Relaxed surfaces of Na2MoO4 (Fddd)

Miller indices refer to the conventional cell with roughly a = 6.4 Å, b = 12.8 Å, c = 10.7 Å. A slab's termination, or an adsorbate's site, needn't be the most stable one. Unless it was free, the lattice is the bulk crystal's, which may come from another functional.

A (010) slab (4 Mo, 8 Na and 16 O atoms), relaxed in r2SCAN:
28
Lattice="6.0736 0 0 -2.7143 5.4333 0 0 0 26.2759" pbc="T T F"
O 1.858 2.719 7.748
O 5.361 1.294 7.796
O -0.591 4.257 7.895
Na 3.131 0.9 8.246
Na 3.25 4.518 8.234
Mo 0.189 2.725 8.336
O 0.254 2.657 10.091
O 3.218 1.201 10.58
O 3.133 4.174 10.567
Na -0.033 1.011 11.649
Mo 3.162 2.691 11.55
Na 0.255 4.344 11.65
O 1.734 2.662 12.593
O 4.616 2.736 12.56
O 5.975 0.019 13.724
O 0.379 5.378 13.693
Na 1.614 1.626 14.635
Na -1.388 3.726 14.636
Mo 1.808 5.406 14.735
O 4.495 1.455 15.719
O 1.865 3.915 15.704
O -1.096 5.371 16.194
Mo 1.553 0.007 17.949
Na 1.781 3.615 18.038
Na 4.614 1.8 18.052
O 0.773 1.539 18.389
O 3.222 0 18.537
O 4.01 4.009 18.489

A (111) slab (6 Mo, 12 Na and 24 O atoms), relaxed in r2SCAN:
42
Lattice="6.0736 0 0 -1.6796 6.889 0 0 0 29.24" pbc="T T F"
Na 3.87 6.343 7.576
O -0.223 5.291 7.868
O 3.337 0.552 8.35
O 0.241 1.23 8.652
O 2.517 4.835 8.775
Na 2.678 2.608 8.941
Mo 1.068 5.872 8.896
Mo -0.198 1.755 10.265
O 4.609 2.985 10.253
O 0.496 5.921 10.587
Na 4.306 5.177 10.732
O 1.31 2.417 10.932
O 5.271 0.412 11.268
Na 2.942 0.867 11.866
Na 1.093 4.193 12.359
O 4.688 5.021 13.089
O 3.018 2.652 13.372
O 1.681 6.065 13.537
Na 5.765 0.29 13.684
O -0.174 2.606 13.887
Mo 4.402 3.542 14.014
Mo 1.282 6.412 15.226
O 1.463 0.459 15.353
Na 1.599 2.775 15.556
O 4.003 3.889 15.703
O 4.346 0.413 15.868
O 0.996 4.933 16.151
Na 4.591 5.761 16.881
Na 4.421 2.198 17.374
O 2.092 2.653 17.972
O -0.02 0.648 18.308
Na 1.378 4.777 18.508
O -0.886 4.033 18.653
O 2.754 0.08 18.987
Mo 1.488 1.31 18.975
Na 4.686 0.457 20.299
Mo 4.616 4.082 20.344
O 3.167 5.119 20.465
O 1.048 1.835 20.588
O 4.026 2.513 20.89
O -0.167 4.663 21.372
Na 1.814 3.611 21.664
